Relaxed structures: Immm Nb3B4(001) on Pbam Ru5Si3(010)

8 cells of Nb3B4(001) on 4 of Ru5Si3(010), with [010] along [101]; the film is strained by +1.6% and −0.1% in the plane and −0.2% along its normal. The learned potential PET-MAD placed the film on the substrate, for up to three pairs of terminations. DFT then relaxed up to 6 Å on each side of the interface, with the rest of the substrate held and the rest of the film rigid, and the same atoms of each slab alone.

The interface (64 B, 48 Nb, 60 Ru and 36 Si atoms), relaxed in r2SCAN+rVV10:
208
Lattice="4.0162 5.2316 0 -12.0485 5.2316 0 0 0 40.32" pbc="T T F"
Si -8.032 5.194 6.53
Si -4.016 5.194 6.53
Si 0 5.194 6.53
Si -8.032 10.425 6.53
Ru -4.014 2.482 6.614
Ru 0.002 2.482 6.614
Ru -8.03 7.714 6.614
Ru -4.014 7.714 6.614
Ru -10.039 4.418 7.456
Ru -6.022 4.418 7.456
Ru -2.006 4.418 7.456
Ru 2.01 4.418 7.456
Si -2.006 2.003 7.871
Si -10.038 7.235 7.871
Si -6.022 7.235 7.871
Si -2.006 7.235 7.871
Ru 0 0.781 8.752
Ru -8.032 6.012 8.752
Ru -4.016 6.012 8.752
Ru 0 6.012 8.752
Ru -4.017 3.409 9.157
Ru -0.001 3.409 9.157
Ru -8.034 8.64 9.157
Ru -4.017 8.64 9.157
Si -10.04 4.576 9.943
Si -6.023 4.576 9.943
Si -2.007 4.576 9.943
Si 2.009 4.576 9.943
Ru -2.008 1.747 10.304
Ru -10.04 6.979 10.304
Ru -6.024 6.979 10.304
Ru -2.008 6.979 10.304
Si -4.016 2.618 11.376
Si 0 2.618 11.376
Ru -8.034 5.219 11.364
Ru -4.017 5.219 11.364
Ru -0.001 5.219 11.364
Si -8.032 7.849 11.376
Si -4.016 7.849 11.376
Ru -8.034 10.45 11.364
Ru -6.024 3.482 12.424
Ru -2.008 3.482 12.424
Ru 2.008 3.482 12.424
Ru -6.024 8.714 12.424
Si -10.04 5.912 12.689
Si -6.024 5.912 12.689
Si -2.008 5.911 12.689
Si 2.008 5.912 12.689
Ru -4.016 1.791 13.574
Ru 0 1.791 13.574
Ru -8.032 7.023 13.574
Ru -4.016 7.023 13.574
Ru -8.032 4.407 14.023
Ru -4.016 4.407 14.023
Ru 0 4.407 14.023
Ru -8.032 9.639 14.023
Si -6.04 3.171 14.801
Si -2.014 3.234 14.841
Si -6.013 8.481 14.829
Si 1.995 3.355 14.9
Ru -5.987 6.107 15.127
Ru -10.047 6.172 15.096
Ru -1.99 6.036 15.186
Ru 1.995 6.046 15.16
Si -0.004 0.018 16.23
Si -8.013 5.404 16.175
Ru -8.024 7.857 16.169
Ru -4.064 2.567 16.277
Ru 0.018 2.553 16.256
Si -3.961 5.182 16.254
Si 0.013 5.162 16.295
Ru -4.021 7.784 16.31
Ru -9.951 4.409 17.079
Ru -6.072 4.362 17.137
Ru -1.998 4.215 17.299
Ru 2.047 4.299 17.333
Si -2.063 1.766 17.383
Si -10.045 7.144 17.627
Si -6.077 7.221 17.585
Si -2.029 7.158 17.572
Ru 0.005 0.66 18.539
Ru -8.061 6.123 18.5
Ru -4.043 6.055 18.484
Ru -0.011 5.946 18.55
Ru -4.143 3.456 18.903
Ru -4.173 8.655 18.987
Ru 0.552 3.266 19.271
Si -6.49 9.326 19.259
Si -6.211 4.692 19.375
Si -2.234 4.88 19.491
Ru -1.755 2.448 19.623
Si 1.918 5.234 19.656
Ru -8.634 8.531 19.979
Ru -1.845 7.23 20.111
Ru -10.166 6.329 20.219
Ru -6.029 6.945 20.206
Nb -3.225 2.51 21.632
Nb -3.736 7.085 21.649
Nb -0.587 0.584 21.689
Nb 1.326 3.23 21.732
Nb -1.013 5.058 21.668
Nb -8.109 6.352 21.697
Nb -5.614 4.432 21.752
Nb -6.129 9.1 21.758
B -1.419 7.362 22.441
B -8.399 8.72 22.431
B -0.905 2.83 22.521
B -3.396 4.78 22.525
B 1.135 5.484 22.535
B -10.415 6.159 22.48
B -5.917 6.748 22.502
B -7.902 4.12 22.556
B 0.364 1.869 23.411
B -6.673 3.126 23.403
B -2.149 3.805 23.375
B 2.411 4.496 23.399
B -9.15 5.147 23.441
B -4.647 5.771 23.425
B -0.146 6.426 23.404
B -7.168 7.744 23.409
Nb -1.892 1.54 24.318
Nb -4.405 3.475 24.326
Nb 0.117 4.149 24.335
Nb -6.907 5.445 24.344
Nb -2.4 6.091 24.306
Nb -9.41 7.431 24.318
Nb -4.906 8.064 24.333
Nb -7.41 10.042 24.328
B 0.37 1.859 25.228
B -6.663 3.151 25.224
B -2.144 3.815 25.221
B 2.386 4.476 25.22
B -9.168 5.131 25.233
B -4.648 5.775 25.228
B -0.138 6.434 25.222
B -7.168 7.746 25.223
B -0.889 2.835 26.186
B -7.912 4.141 26.19
B -3.394 4.793 26.178
B 1.125 5.454 26.182
B -10.423 6.109 26.185
B -5.907 6.762 26.196
B -1.39 7.408 26.189
B -8.415 8.728 26.182
Nb -0.634 0.547 26.922
Nb -3.144 2.509 26.922
Nb 1.374 3.163 26.922
Nb -5.654 4.471 26.922
Nb -1.136 5.125 26.922
Nb -8.164 6.432 26.922
Nb -3.646 7.086 26.922
Nb -6.156 9.048 26.922
Nb -0.885 2.836 28.747
Nb -7.914 4.144 28.747
Nb -3.396 4.797 28.747
Nb 1.123 5.451 28.747
Nb -10.424 6.105 28.747
Nb -5.906 6.759 28.747
Nb -1.387 7.413 28.747
Nb -8.416 8.721 28.747
B -0.635 0.547 29.475
B -3.145 2.509 29.475
B 1.373 3.163 29.475
B -5.655 4.471 29.475
B -1.137 5.124 29.475
B -8.165 6.432 29.475
B -3.647 7.086 29.475
B -6.157 9.048 29.475
B -1.892 1.528 30.43
B -4.402 3.49 30.43
B 0.116 4.144 30.43
B -6.912 5.452 30.43
B -2.394 6.106 30.43
B -9.422 7.414 30.43
B -4.904 8.068 30.43
B -7.414 10.03 30.43
Nb 0.369 1.855 31.329
Nb -6.659 3.163 31.329
Nb -2.141 3.817 31.329
Nb 2.377 4.471 31.329
Nb -9.169 5.125 31.329
Nb -4.651 5.779 31.329
Nb -0.133 6.433 31.329
Nb -7.161 7.741 31.329
B -1.892 1.527 32.224
B -4.402 3.489 32.224
B 0.116 4.143 32.224
B -6.912 5.451 32.224
B -2.394 6.105 32.224
B -9.422 7.412 32.224
B -4.904 8.066 32.224
B -7.414 10.028 32.224
B -0.636 0.545 33.169
B -3.147 2.507 33.169
B 1.372 3.161 33.169
B -5.657 4.469 33.169
B -1.138 5.123 33.169
B -8.167 6.431 33.169
B -3.649 7.085 33.169
B -6.159 9.046 33.169
Nb -0.886 2.836 33.864
Nb -7.915 4.143 33.864
Nb -3.396 4.797 33.864
Nb 1.122 5.451 33.864
Nb -10.425 6.105 33.864
Nb -5.907 6.759 33.864
Nb -1.388 7.413 33.864
Nb -8.417 8.721 33.864

The strained slab of Immm Nb3B4(001) alone (64 B and 48 Nb atoms), relaxed in r2SCAN+rVV10:
112
Lattice="4.0162 5.2316 0 -12.0485 5.2316 0 0 0 25.6" pbc="T T F"
Nb -0.641 0.544 6.755
Nb -3.151 2.506 6.755
Nb 1.367 3.16 6.755
Nb -5.661 4.468 6.755
Nb -1.143 5.121 6.755
Nb -8.171 6.429 6.755
Nb -3.653 7.083 6.755
Nb -6.163 9.045 6.755
B -0.892 2.833 7.434
B -7.92 4.141 7.434
B -3.402 4.795 7.434
B 1.116 5.448 7.434
B -10.431 6.102 7.434
B -5.912 6.756 7.434
B -1.394 7.41 7.434
B -8.422 8.718 7.434
B 0.363 1.852 8.353
B -6.665 3.16 8.353
B -2.147 3.814 8.353
B 2.371 4.468 8.353
B -9.175 5.122 8.353
B -4.657 5.775 8.353
B -0.139 6.429 8.353
B -7.167 7.737 8.353
Nb -1.896 1.525 9.291
Nb -4.406 3.487 9.291
Nb 0.112 4.141 9.291
Nb -6.916 5.449 9.291
Nb -2.398 6.103 9.291
Nb -9.427 7.41 9.291
Nb -4.908 8.064 9.291
Nb -7.418 10.026 9.291
B 0.363 1.852 10.19
B -6.665 3.16 10.19
B -2.147 3.814 10.19
B 2.371 4.468 10.19
B -9.175 5.122 10.19
B -4.657 5.775 10.19
B -0.139 6.429 10.19
B -7.167 7.737 10.19
B -0.892 2.833 11.147
B -7.92 4.141 11.147
B -3.402 4.795 11.147
B 1.116 5.448 11.147
B -10.431 6.102 11.147
B -5.912 6.756 11.147
B -1.394 7.41 11.147
B -8.422 8.718 11.147
Nb -0.641 0.544 11.887
Nb -3.151 2.506 11.887
Nb 1.367 3.16 11.887
Nb -5.661 4.468 11.887
Nb -1.143 5.122 11.887
Nb -8.171 6.429 11.887
Nb -3.653 7.083 11.887
Nb -6.163 9.045 11.887
Nb -0.893 2.833 13.713
Nb -7.921 4.141 13.713
Nb -3.403 4.795 13.713
Nb 1.115 5.448 13.713
Nb -10.431 6.102 13.713
Nb -5.913 6.756 13.713
Nb -1.395 7.41 13.713
Nb -8.423 8.718 13.713
B -0.642 0.544 14.441
B -3.152 2.506 14.441
B 1.366 3.16 14.441
B -5.662 4.468 14.441
B -1.144 5.122 14.441
B -8.172 6.429 14.441
B -3.654 7.083 14.441
B -6.164 9.045 14.441
B -1.899 1.525 15.396
B -4.409 3.487 15.396
B 0.109 4.141 15.396
B -6.919 5.449 15.396
B -2.401 6.103 15.396
B -9.429 7.411 15.396
B -4.911 8.065 15.396
B -7.421 10.027 15.396
Nb 0.362 1.852 16.294
Nb -6.667 3.16 16.294
Nb -2.148 3.814 16.294
Nb 2.37 4.468 16.294
Nb -9.177 5.122 16.294
Nb -4.659 5.776 16.294
Nb -0.14 6.43 16.294
Nb -7.169 7.738 16.294
B -1.899 1.524 17.19
B -4.409 3.486 17.19
B 0.109 4.14 17.19
B -6.919 5.448 17.19
B -2.401 6.102 17.19
B -9.429 7.409 17.19
B -4.911 8.063 17.19
B -7.421 10.025 17.19
B -0.644 0.542 18.134
B -3.154 2.504 18.134
B 1.364 3.158 18.134
B -5.664 4.466 18.134
B -1.146 5.12 18.134
B -8.174 6.428 18.134
B -3.656 7.082 18.134
B -6.166 9.043 18.134
Nb -0.894 2.833 18.829
Nb -7.922 4.14 18.829
Nb -3.404 4.794 18.829
Nb 1.115 5.448 18.829
Nb -10.432 6.102 18.829
Nb -5.914 6.756 18.829
Nb -1.396 7.41 18.829
Nb -8.424 8.718 18.829

The interface (64 B, 48 Nb, 60 Ru and 36 Si atoms), relaxed in r2SCAN+rVV10:
208
Lattice="4.0162 5.2316 0 -12.0485 5.2316 0 0 0 40.32" pbc="T T F"
Ru -10.039 4.869 6.588
Ru -6.023 4.869 6.588
Ru -2.007 4.869 6.588
Ru 2.009 4.869 6.588
Si -2.009 2.356 6.673
Si -10.042 7.587 6.673
Si -6.026 7.587 6.673
Si -2.009 7.587 6.673
Ru 0.003 0.761 7.357
Ru -8.029 5.993 7.357
Ru -4.013 5.993 7.357
Ru 0.003 5.993 7.357
Ru -4.018 3.302 7.77
Ru -0.002 3.302 7.77
Ru -8.034 8.534 7.77
Ru -4.018 8.534 7.77
Si -10.039 4.409 8.855
Si -6.023 4.409 8.855
Si -2.007 4.409 8.855
Si 2.009 4.409 8.855
Ru -2.008 1.724 9.027
Ru -10.04 6.956 9.027
Ru -6.024 6.956 9.027
Ru -2.008 6.956 9.027
Ru -8.032 5.2 9.972
Ru -4.016 5.2 9.972
Ru 0 5.2 9.972
Ru -8.032 10.432 9.972
Si -4.016 2.628 10.053
Si 0.001 2.628 10.053
Si -8.032 7.86 10.053
Si -4.016 7.86 10.053
Ru -6.024 3.492 11.147
Ru -2.007 3.492 11.147
Ru 2.009 3.492 11.147
Ru -6.024 8.724 11.147
Si -10.04 5.912 11.373
Si -6.024 5.912 11.373
Si -2.008 5.911 11.373
Si 2.008 5.912 11.373
Ru -4.016 1.791 12.258
Ru 0 1.791 12.258
Ru -8.032 7.023 12.258
Ru -4.016 7.023 12.258
Ru -8.032 4.407 12.707
Ru -4.016 4.407 12.707
Ru 0 4.407 12.707
Ru -8.032 9.639 12.707
Si -6.024 3.296 13.593
Si -2.008 3.296 13.593
Si 2.008 3.296 13.593
Si -6.024 8.527 13.593
Ru -10.04 6.098 13.857
Ru -6.024 6.098 13.857
Ru -2.008 6.098 13.857
Ru 2.008 6.098 13.857
Ru -3.949 2.62 14.94
Ru -0.087 2.604 14.941
Si -12.008 5.237 14.915
Si -8.053 5.238 14.929
Si -4.012 5.246 14.907
Si -0.021 5.26 14.884
Ru -7.948 7.822 14.912
Ru -4.101 7.856 14.972
Ru 2.01 4.227 15.822
Ru -6.035 4.264 15.893
Si -10.069 7.102 16.109
Si -2.021 7.145 16.117
Ru -10.017 4.524 16.241
Ru -1.996 4.598 16.185
Si -2.008 2.243 16.39
Si -6.023 7.363 16.392
Ru 0.341 5.958 17.133
Ru -0.312 0.752 17.153
Ru -7.782 5.975 17.217
Ru -4.241 5.963 17.174
Ru -8.158 8.622 17.448
Ru -4.201 3.263 17.648
Ru 0.125 3.377 17.596
Ru -3.875 8.535 17.79
Si -6.01 4.798 18.315
Si 1.972 4.679 18.377
Ru -10.117 6.43 18.357
Ru -1.934 6.484 18.389
Si -2.373 4.234 18.513
Si -5.972 9.413 18.776
Ru -1.835 1.952 19.038
Ru -6.044 7.103 19.156
Si -8.473 7.624 19.391
Si 0.045 6.801 19.597
Si -3.774 6.903 19.629
Si 0.505 2.335 19.663
Ru -8.224 10.149 19.912
Ru -7.997 5.283 19.972
Ru -5.736 3.342 20.146
Ru -0.748 4.374 20.146
Nb -3.278 3.733 21.509
Nb 1.326 4.563 21.613
Nb -10.25 5.216 21.577
Nb -5.771 5.85 21.594
Nb -0.85 1.886 21.715
Nb -1.393 6.443 21.701
Nb -3.863 8.44 21.713
Nb -8.204 7.799 21.762
B -5.58 3.537 22.406
B -1.018 4.167 22.42
B 3.551 4.854 22.38
B -7.999 5.524 22.395
B -3.062 1.553 22.477
B 1.528 2.247 22.45
B -3.561 6.086 22.462
B -6.033 8.132 22.511
B -4.303 2.541 23.331
B 0.263 3.213 23.328
B -6.79 4.519 23.34
B -2.31 5.103 23.342
B 2.253 5.815 23.377
B -9.285 6.481 23.354
B -4.804 7.102 23.372
B -7.258 9.142 23.366
Nb -4.546 4.812 24.246
Nb -0.015 5.47 24.244
Nb 0.507 0.929 24.256
Nb -2.035 2.87 24.264
Nb 2.513 3.538 24.269
Nb -9.043 4.208 24.269
Nb -7.027 6.796 24.285
Nb -2.542 7.441 24.262
B -4.287 2.543 25.157
B 0.243 3.201 25.158
B -6.789 4.508 25.162
B -2.28 5.149 25.162
B 2.25 5.816 25.169
B -9.296 6.476 25.166
B -4.782 7.116 25.174
B -7.283 9.098 25.171
B -3.028 1.564 26.121
B 1.498 2.224 26.12
B -5.533 3.524 26.126
B -1.017 4.177 26.123
B 3.508 4.842 26.135
B -8.041 5.491 26.134
B -3.532 6.132 26.125
B -6.033 8.108 26.128
Nb -0.764 1.892 26.86
Nb -3.274 3.854 26.86
Nb 1.244 4.508 26.86
Nb -10.302 5.162 26.86
Nb -5.784 5.816 26.86
Nb -1.266 6.47 26.86
Nb -8.294 7.778 26.86
Nb -3.776 8.431 26.86
Nb -3.023 1.565 28.686
Nb 1.495 2.219 28.686
Nb -5.534 3.527 28.686
Nb -1.015 4.181 28.686
Nb 3.503 4.835 28.686
Nb -8.044 5.489 28.686
Nb -3.525 6.143 28.686
Nb -6.035 8.104 28.686
B -0.765 1.892 29.414
B -3.275 3.854 29.414
B 1.243 4.508 29.414
B -10.303 5.162 29.414
B -5.785 5.816 29.414
B -1.267 6.47 29.414
B -8.295 7.777 29.414
B -3.777 8.431 29.414
B 0.489 0.912 30.369
B -2.022 2.873 30.369
B 2.497 3.527 30.369
B -9.05 4.181 30.369
B -4.532 4.835 30.369
B -0.014 5.489 30.369
B -7.042 6.797 30.369
B -2.524 7.451 30.369
Nb -4.279 2.547 31.267
Nb 0.239 3.2 31.267
Nb -6.789 4.508 31.267
Nb -2.271 5.162 31.267
Nb 2.247 5.816 31.267
Nb -9.299 6.47 31.267
Nb -4.781 7.124 31.267
Nb -7.291 9.086 31.267
B 0.489 0.91 32.163
B -2.022 2.872 32.163
B 2.497 3.526 32.163
B -9.05 4.18 32.163
B -4.532 4.834 32.163
B -0.014 5.488 32.163
B -7.042 6.796 32.163
B -2.524 7.45 32.163
B -0.766 1.89 33.107
B -3.276 3.852 33.107
B 1.242 4.506 33.107
B -10.305 5.16 33.107
B -5.787 5.814 33.107
B -1.268 6.468 33.107
B -8.297 7.776 33.107
B -3.778 8.43 33.107
Nb -3.024 1.565 33.802
Nb 1.494 2.219 33.802
Nb -5.534 3.527 33.802
Nb -1.016 4.181 33.802
Nb 3.502 4.835 33.802
Nb -8.044 5.489 33.802
Nb -3.526 6.143 33.802
Nb -6.036 8.104 33.802

The interface (64 B, 48 Nb, 60 Ru and 36 Si atoms), relaxed in r2SCAN+rVV10:
208
Lattice="4.0162 5.2316 0 -12.0485 5.2316 0 0 0 40.32" pbc="T T F"
Ru -0.003 0.756 6.509
Ru -8.035 5.988 6.509
Ru -4.019 5.988 6.509
Ru -0.003 5.988 6.509
Ru -4.019 3.445 6.706
Ru -0.002 3.445 6.706
Ru -8.035 8.677 6.706
Ru -4.019 8.677 6.706
Ru -2.009 1.643 7.646
Si -10.042 4.412 7.569
Si -6.026 4.412 7.569
Si -2.01 4.412 7.569
Si 2.007 4.412 7.569
Ru -10.041 6.874 7.646
Ru -6.025 6.874 7.646
Ru -2.009 6.874 7.646
Si -4.017 2.653 8.904
Si -0.001 2.653 8.904
Si -8.033 7.884 8.904
Si -4.017 7.884 8.904
Ru 0 0.028 8.952
Ru -8.032 5.26 8.952
Ru -4.016 5.26 8.952
Ru 0 5.26 8.952
Ru -6.024 3.442 9.909
Ru -2.008 3.442 9.909
Ru 2.008 3.442 9.909
Ru -6.024 8.674 9.909
Si -10.041 5.881 10.271
Si -6.024 5.881 10.271
Si -2.008 5.881 10.271
Si 2.008 5.881 10.271
Ru -4.017 1.802 11.111
Ru -0.001 1.802 11.111
Ru -8.034 7.034 11.111
Ru -4.017 7.034 11.111
Ru -8.032 4.407 11.57
Ru -4.016 4.407 11.57
Ru 0 4.407 11.57
Ru -8.032 9.639 11.57
Si -6.024 3.296 12.455
Si -2.008 3.296 12.455
Si 2.008 3.296 12.455
Si -6.024 8.527 12.455
Ru -10.04 6.098 12.72
Ru -6.024 6.098 12.72
Ru -2.008 6.098 12.72
Ru 2.008 6.098 12.72
Si 0 0 13.789
Ru -4.016 2.616 13.789
Ru 0 2.616 13.789
Si -8.032 5.232 13.789
Si -4.016 5.232 13.789
Si 0 5.232 13.789
Ru -8.032 7.847 13.789
Ru -4.016 7.847 13.789
Ru -6.019 4.319 14.825
Ru -1.961 4.338 14.849
Ru 1.993 4.348 14.797
Ru -10.1 4.466 15.041
Si -2.008 7.122 15.032
Si -10.04 7.17 15.018
Si -5.995 7.218 15.04
Si -2.039 1.934 15.08
Ru -0.122 0.837 16.016
Ru 0.006 6.049 16.021
Ru -7.939 6.053 15.975
Ru -3.986 6.063 15.966
Ru -4.006 3.388 16.413
Ru -4.066 8.682 16.511
Ru -8.173 8.674 16.615
Ru 0.159 3.409 16.656
Si 1.994 4.958 17.099
Si -6.071 4.517 17.221
Si -1.943 4.648 17.189
Ru -10.018 6.658 17.372
Ru -6.02 6.985 17.547
Ru -2.016 7.164 17.561
Si -6.082 9.497 17.596
Ru -2.013 2.03 17.691
Ru -4.001 5.059 18.483
Ru -0.117 5.425 18.725
Si -8.009 7.611 18.74
Si -4.044 7.879 18.788
Ru -8.074 5.136 18.905
Si -0.044 2.518 18.976
Si -4.006 2.622 18.953
Ru 2.019 3.545 19.035
Ru -11.946 5.337 18.982
Si -5.848 5.891 19.518
Si -2.304 6.141 19.564
Si 1.923 5.965 19.657
Si -10.008 6.452 19.716
Ru -1.834 3.717 20.002
Ru -5.988 3.426 20.082
Ru -6.145 8.345 20.052
Nb 0.855 4.437 21.571
Nb -8.706 7.648 21.624
Nb -1.096 1.747 21.73
Nb -3.73 3.809 21.666
Nb -4.158 8.392 21.704
Nb -10.721 5.102 21.752
Nb -1.53 6.355 21.812
Nb -6.291 5.75 21.857
B -1.394 4.078 22.436
B 1.099 2.151 22.546
B -5.934 3.444 22.479
B 3.113 4.733 22.531
B -3.929 6.075 22.538
B -6.458 8.037 22.454
B -3.374 1.486 22.552
B -8.478 5.406 22.596
B -4.65 2.495 23.441
B -0.148 3.129 23.395
B -2.669 5.078 23.407
B 1.855 5.712 23.411
B -9.698 6.404 23.436
B -5.178 7.068 23.416
B -7.703 8.994 23.401
B -7.209 4.405 23.474
Nb -2.407 2.813 24.32
Nb 2.102 3.445 24.328
Nb -4.936 4.758 24.346
Nb -0.399 5.406 24.346
Nb -2.913 7.377 24.336
Nb -5.442 9.318 24.348
Nb 0.09 0.832 24.354
Nb -7.451 6.725 24.369
B -4.67 2.47 25.243
B -0.159 3.129 25.232
B -2.666 5.08 25.235
B 1.851 5.735 25.239
B -5.179 7.05 25.243
B -7.696 9.003 25.24
B -7.192 4.427 25.258
B -9.702 6.397 25.253
B -3.42 1.487 26.19
B 1.097 2.147 26.204
B -5.931 3.447 26.217
B -1.413 4.103 26.198
B 3.098 4.754 26.203
B -8.446 5.412 26.204
B -3.924 6.066 26.195
B -6.437 8.028 26.212
Nb -1.164 1.814 26.941
Nb -3.674 3.776 26.941
Nb 0.844 4.43 26.941
Nb -10.702 5.084 26.941
Nb -6.184 5.738 26.941
Nb -1.666 6.392 26.941
Nb -8.694 7.7 26.941
Nb -4.176 8.354 26.941
Nb -3.423 1.487 28.767
Nb 1.095 2.141 28.767
Nb -5.933 3.449 28.767
Nb -1.415 4.103 28.767
Nb 3.103 4.757 28.767
Nb -8.443 5.411 28.767
Nb -3.925 6.065 28.767
Nb -6.435 8.027 28.767
B -1.165 1.814 29.495
B -3.675 3.776 29.495
B 0.844 4.43 29.495
B -10.703 5.084 29.495
B -6.185 5.738 29.495
B -1.667 6.392 29.495
B -8.695 7.7 29.495
B -4.177 8.354 29.495
B 0.089 0.834 30.45
B -2.421 2.796 30.45
B 2.097 3.45 30.45
B -9.45 4.104 30.45
B -4.931 4.758 30.45
B -0.413 5.411 30.45
B -7.442 6.719 30.45
B -2.923 7.373 30.45
Nb -4.679 2.469 31.348
Nb -0.161 3.123 31.348
Nb -7.189 4.431 31.348
Nb -2.671 5.085 31.348
Nb 1.847 5.739 31.348
Nb -9.699 6.392 31.348
Nb -5.181 7.046 31.348
Nb -7.691 9.008 31.348
B 0.089 0.832 32.243
B -2.421 2.794 32.243
B 2.097 3.448 32.243
B -4.932 4.756 32.243
B -0.413 5.41 32.243
B -7.442 6.718 32.243
B -2.924 7.372 32.243
B -5.434 9.334 32.243
B -1.166 1.812 33.188
B -3.676 3.774 33.188
B 0.842 4.428 33.188
B -10.704 5.082 33.188
B -6.186 5.736 33.188
B -1.668 6.39 33.188
B -8.696 7.698 33.188
B -4.178 8.352 33.188
Nb -3.424 1.487 33.883
Nb 1.094 2.141 33.883
Nb -5.934 3.449 33.883
Nb -1.416 4.103 33.883
Nb 3.102 4.757 33.883
Nb -8.444 5.411 33.883
Nb -3.926 6.065 33.883
Nb -6.436 8.027 33.883
